Relaxed surfaces of Sc2Mg3Sn3 (P63/mcm)

Miller indices refer to the conventional cell with roughly a = 8.2 Å, c = 6.4 Å. A slab's termination, or an adsorbate's site, needn't be the most stable one. Unless it was free, the lattice is the bulk crystal's, which may come from another functional.

A (0001) slab (12 Mg, 8 Sc and 12 Sn atoms), relaxed in r2SCAN:
32
Lattice="8.275 0 0 -4.1375 7.1664 0 0 0 27.9015" pbc="T T F"
Sc 4.138 2.389 7.733
Sn 5.154 0 8.903
Sn 1.561 2.703 8.903
Sn -2.577 4.463 8.903
Mg 2.253 0.009 9.407
Mg 7.14 1.947 9.407
Mg 3.019 5.21 9.407
Sc 0 4.778 10.522
Sc 4.138 2.389 10.777
Mg 6.026 0.011 12.239
Mg 1.134 1.943 12.239
Mg 5.253 5.213 12.239
Sn -1.549 2.723 12.36
Sn 2.553 4.463 12.36
Sn -1.005 7.146 12.36
Sc 0 4.778 13.899
Sc 4.138 2.389 14.003
Sn 5.142 0.02 15.542
Sn 1.584 2.703 15.542
Sn 5.686 4.443 15.542
Mg -1.115 1.953 15.663
Mg 3.004 5.224 15.663
Mg -1.888 7.156 15.663
Sc 0 4.778 17.125
Sc 4.138 2.389 17.38
Mg 1.118 1.956 18.494
Mg -3.003 5.22 18.494
Mg 1.884 7.157 18.494
Sn 3.121 0 18.999
Sn -1.56 2.703 18.999
Sn 2.577 4.463 18.999
Sc 0 4.778 20.169

A (0001) slab (12 Mg, 8 Sc and 12 Sn atoms), relaxed in r2SCAN with the first 16 atoms held:
32
Lattice="8.275 0 0 -4.1375 7.1664 0 0 0 26.2764" pbc="T T F"
Mg 2.24 0 10.7
Sn 5.14 0 10.7
Mg -1.12 1.94 10.7
Sn 1.568 2.715 10.7
Sn -2.57 4.451 10.7
Mg 3.018 5.227 10.7
Sc 4.138 2.389 12.326
Sc 0 4.778 12.326
Sn 3.135 0 13.951
Mg 6.035 0 13.951
Mg 1.12 1.94 13.951
Sn -1.568 2.715 13.951
Sn 2.57 4.451 13.951
Mg -3.018 5.227 13.951
Sc 4.138 2.389 15.576
Sc 0 4.778 15.576
Sn 3.068 0 7.601
Mg 5.965 0 7.638
Mg 1.155 2.001 7.638
Sn -1.534 2.657 7.601
Sn 2.604 4.51 7.601
Mg -2.982 5.166 7.638
Sc 4.138 2.389 8.973
Sc 0 4.778 8.973
Mg 2.195 0 16.801
Mg -1.098 1.901 16.801
Mg 3.04 5.265 16.801
Sn 5.147 0 17.5
Sn 1.564 2.709 17.5
Sn -2.574 4.457 17.5
Sc 4.138 2.389 18.642
Sc 0 4.778 18.642

A (10-12) slab (24 Mg, 16 Sc and 24 Sn atoms), relaxed in r2SCAN with the first 28 atoms held:
64
Lattice="8.275 0 0 0 15.7381 0 0 0 26.0234" pbc="T T F"
Mg 7.155 5.123 10.73
Mg 5.257 12.992 10.73
Sc 4.138 0.51 11.038
Sc 0 8.379 11.038
Mg 2.24 3.357 11.532
Sn 5.14 3.357 11.532
Mg 1.898 11.226 11.532
Sn 7.273 11.226 11.532
Sc 4.138 6.203 12.025
Sc 0 14.072 12.025
Mg 7.155 1.59 12.333
Mg 5.257 9.459 12.333
Sn 1.568 0.884 12.653
Sn 2.57 8.753 12.653
Sn 6.708 7.172 13.37
Sn 5.705 15.041 13.37
Mg 1.12 6.465 13.691
Mg 3.018 14.335 13.691
Sc 4.138 1.852 13.998
Sc 0 9.721 13.998
Sn 3.135 4.699 14.492
Mg 6.035 4.699 14.492
Sn 1.002 12.568 14.492
Mg 6.377 12.568 14.492
Sc 4.138 7.546 14.985
Sc 0 15.415 14.985
Mg 1.12 2.933 15.293
Mg 3.018 10.802 15.293
Sn 6.588 4.826 7.509
Sn 5.825 12.695 7.509
Sc 0.082 7.073 8.148
Sc 4.056 14.942 8.148
Sn 3.152 1.96 8.307
Sn 0.985 9.829 8.307
Mg 0.837 3.686 8.467
Mg 3.301 11.555 8.467
Mg 6.169 2.238 8.898
Mg 6.243 10.107 8.898
Sc 4.099 4.67 9.06
Sc 0.039 12.539 9.06
Sn 5.727 7.294 9.499
Sn 6.686 15.163 9.499
Mg 1.031 0.606 9.682
Mg 3.107 8.475 9.682
Sn 1.657 5.875 10.296
Sn 2.481 13.744 10.296
Sn 6.618 2.18 15.728
Sn 5.794 10.049 15.728
Mg 7.244 7.45 16.341
Mg 5.168 15.319 16.341
Sn 2.548 0.762 16.524
Sn 1.589 8.631 16.524
Sc 4.176 3.386 16.963
Sc 8.237 11.255 16.963
Mg 2.106 5.818 17.126
Mg 2.032 13.687 17.126
Mg 7.438 4.37 17.556
Mg 4.974 12.239 17.556
Sn 5.123 6.095 17.717
Sn 7.29 13.964 17.717
Sc 8.193 0.982 17.875
Sc 4.219 8.851 17.875
Sn 1.687 3.23 18.514
Sn 2.45 11.099 18.514

A (10-10) slab (12 Mg, 8 Sc and 12 Sn atoms), relaxed in r2SCAN:
32
Lattice="6.5008 0 0 0 8.275 0 0 0 29.2328" pbc="T T F"
Mg 4.876 4.065 7.534
Sn 1.625 3.982 7.596
Mg 1.625 1.348 9.351
Mg 4.876 6.914 9.37
Sn 4.876 1.59 9.855
Sn 1.625 6.697 9.872
Sc 0.004 4.153 10.043
Sc 3.247 4.153 10.043
Sn 1.625 2.555 11.977
Sn 4.876 5.698 12.005
Sc 3.259 8.266 12.119
Sc 6.492 8.266 12.119
Mg 4.876 2.911 12.582
Mg 1.625 5.339 12.6
Sn 4.876 1.005 14.619
Mg 1.625 1.812 14.605
Mg 4.876 6.463 14.628
Sn 1.625 7.27 14.613
Mg 4.876 2.936 16.632
Mg 1.625 5.364 16.651
Sc 0.009 0.009 17.113
Sc 3.242 0.009 17.113
Sn 1.625 2.577 17.228
Sn 4.876 5.72 17.255
Sc 3.254 4.122 19.19
Sc 6.497 4.122 19.19
Sn 4.876 1.578 19.36
Sn 1.625 6.685 19.378
Mg 1.625 1.361 19.863
Mg 4.876 6.927 19.882
Sn 4.876 4.293 21.637
Mg 1.625 4.21 21.699

A (11-22) slab (24 Mg, 16 Sc and 24 Sn atoms), relaxed in r2SCAN with the first 32 atoms held:
64
Lattice="10.5231 0 0 0 14.3328 0 0 0 23.8854" pbc="T T F"
Sn 4.232 7.166 10.006
Mg 9.401 5.227 10.078
Mg 9.401 9.106 10.078
Sn 3.787 2.715 10.355
Sn 3.787 11.618 10.355
Mg 8.789 0 10.559
Sc 0.762 2.389 10.665
Sc 6.024 4.778 10.665
Sc 6.024 9.555 10.665
Sc 0.762 11.944 10.665
Mg 3.259 0 10.77
Sn 8.261 2.715 10.974
Sn 8.261 11.618 10.974
Mg 2.647 5.227 11.251
Sn 7.816 7.166 11.323
Mg 2.647 9.106 11.251
Sn 0.978 0 12.562
Mg 6.147 1.94 12.634
Mg 6.147 12.393 12.634
Sn 0.534 4.451 12.911
Sn 0.534 9.881 12.911
Mg 5.535 7.166 13.115
Sc 2.77 2.389 13.221
Sc 8.032 4.778 13.221
Sc 8.032 9.555 13.221
Sc 2.77 11.944 13.221
Mg 0.005 7.166 13.326
Sn 5.007 4.451 13.53
Sn 5.007 9.881 13.53
Mg 9.916 1.94 13.807
Mg 9.916 12.393 13.807
Sn 4.563 0 13.879
Sn 7.964 0 7.347
Sn 6.826 4.424 7.691
Sn 6.826 9.909 7.691
Mg 2.382 1.802 7.879
Mg 2.382 12.53 7.879
Sc 9.119 2.636 8.091
Sc 9.119 11.697 8.091
Sn 1.01 4.414 8.233
Sc 3.971 4.779 8.238
Sc 3.971 9.554 8.238
Sn 1.01 9.919 8.233
Mg 6.731 7.166 8.403
Sn 0.296 0 8.546
Mg 1.538 7.166 8.651
Mg 6.138 1.799 8.88
Mg 6.138 12.533 8.88
Mg 2.656 5.367 15.006
Mg 2.656 8.966 15.006
Mg 7.256 0 15.234
Sn 8.498 7.166 15.339
Mg 2.064 0 15.482
Sc 4.823 2.387 15.648
Sc 4.823 11.945 15.648
Sn 7.784 2.752 15.652
Sn 7.784 11.58 15.652
Sc 10.198 4.53 15.795
Sc 10.198 9.803 15.795
Mg 6.412 5.364 16.007
Mg 6.412 8.969 16.007
Sn 1.969 2.743 16.195
Sn 1.969 11.59 16.195
Sn 0.83 7.166 16.538

A (30-34) slab (48 Mg, 32 Sc and 48 Sn atoms), relaxed in r2SCAN:
128
Lattice="8.275 0 0 0 34.6706 0 0 0 24.8113" pbc="T T F"
Sn 6.748 5.073 7.438
Sn 1.527 22.408 7.438
Sn 0.852 10.488 7.515
Sn 7.423 27.823 7.515
Sc 8.094 7.67 7.746
Sc 0.181 25.005 7.746
Sc 0.053 13.389 7.82
Sn 6.692 15.857 7.759
Sc 8.222 30.725 7.82
Sn 1.583 33.192 7.759
Mg 1.013 16.738 7.905
Mg 7.262 34.073 7.905
Mg 6.368 10.713 8.17
Mg 1.907 28.048 8.17
Mg 1.008 4.308 8.329
Mg 7.267 21.643 8.329
Sn 2.576 14.552 8.759
Sn 5.699 31.887 8.759
Sn 3.222 2.631 8.882
Sn 5.053 19.966 8.882
Sc 4.27 5.465 8.971
Mg 2.94 9.201 8.969
Sc 4.272 17.036 9.026
Sc 4.005 22.801 8.971
Mg 5.335 26.536 8.969
Sc 4.003 34.371 9.026
Mg 6.165 2.945 9.215
Sn 5.603 8.22 9.166
Mg 2.11 20.28 9.215
Sn 2.672 25.555 9.166
Mg 5.266 14.009 9.442
Mg 3.009 31.344 9.442
Sn 1.658 6.762 9.901
Sn 6.617 24.098 9.901
Mg 1.155 1.001 9.966
Mg 1.886 12.133 10.023
Mg 7.12 18.337 9.966
Mg 6.389 29.468 10.023
Mg 7.182 6.108 10.465
Sc 0.021 9.332 10.473
Sn 7.27 12.317 10.499
Sc 8.207 15.115 10.507
Mg 1.093 23.443 10.465
Sc 8.254 26.668 10.473
Sn 1.005 29.652 10.499
Sc 0.068 32.45 10.507
Sn 6.681 0.517 10.568
Sn 1.594 17.852 10.568
Mg 5.257 10.51 11.254
Mg 3.018 27.846 11.254
Mg 2.267 4.489 11.527
Mg 6.008 21.824 11.527
Sn 5.687 16.381 11.619
Sn 2.588 33.717 11.619
Sc 4.12 1.645 11.694
Sn 5.162 4.583 11.723
Sc 4.101 7.431 11.678
Sc 4.155 18.981 11.694
Sn 3.113 21.918 11.723
Sc 4.174 24.766 11.678
Mg 3.001 15.605 11.757
Mg 5.274 32.94 11.757
Sn 2.563 10.173 11.938
Sn 5.712 27.509 11.938
Sn 6.701 8.55 12.873
Sn 1.574 25.885 12.873
Mg 7.138 3.119 13.054
Sc 8.239 11.293 13.133
Sn 1.025 14.141 13.088
Sc 8.257 17.078 13.118
Mg 1.137 20.454 13.054
Sc 0.036 28.628 13.133
Sn 7.25 31.476 13.088
Sc 0.018 34.414 13.118
Sn 1.549 2.342 13.193
Sn 6.726 19.678 13.193
Mg 6.404 14.235 13.285
Mg 1.871 31.57 13.285
Mg 1.12 8.213 13.557
Mg 7.155 25.548 13.557
Sn 5.731 0.871 14.243
Sn 2.544 18.207 14.243
Sc 4.07 3.609 14.304
Sn 3.133 6.407 14.312
Sc 4.159 9.391 14.339
Mg 3.044 12.615 14.346
Sc 4.205 20.944 14.304
Sn 5.142 23.742 14.312
Sc 4.116 26.726 14.339
Mg 5.231 29.951 14.346
Mg 2.983 0.387 14.845
Mg 6.024 6.591 14.788
Mg 5.292 17.722 14.845
Mg 2.251 23.926 14.788
Sn 5.795 11.961 14.91
Sn 2.48 29.296 14.91
Mg 1.128 4.715 15.37
Mg 7.147 22.05 15.37
Sn 1.466 10.504 15.646
Mg 2.027 15.779 15.597
Sn 6.81 27.839 15.646
Mg 6.248 33.114 15.597
Sc 0.135 1.688 15.786
Mg 7.077 9.523 15.842
Sc 0.133 13.258 15.84
Sc 8.14 19.023 15.786
Mg 1.198 26.858 15.842
Sc 8.142 30.594 15.84
Sn 7.36 16.093 15.929
Sn 0.915 33.428 15.929
Sn 6.713 4.172 16.052
Sn 1.562 21.507 16.052
Mg 5.145 14.416 16.482
Mg 3.13 31.751 16.482
Mg 2.231 8.011 16.641
Mg 6.044 25.346 16.641
Mg 5.151 1.986 16.906
Mg 3.124 19.321 16.906
Sc 4.191 5.334 16.991
Sc 4.084 22.669 16.991
Sn 2.554 2.867 17.053
Sc 3.957 11.054 17.065
Sn 5.721 20.202 17.053
Sc 4.318 28.389 17.065
Sn 4.99 8.235 17.296
Sn 3.285 25.571 17.296
Sn 2.611 13.651 17.373
Sn 5.664 30.986 17.373
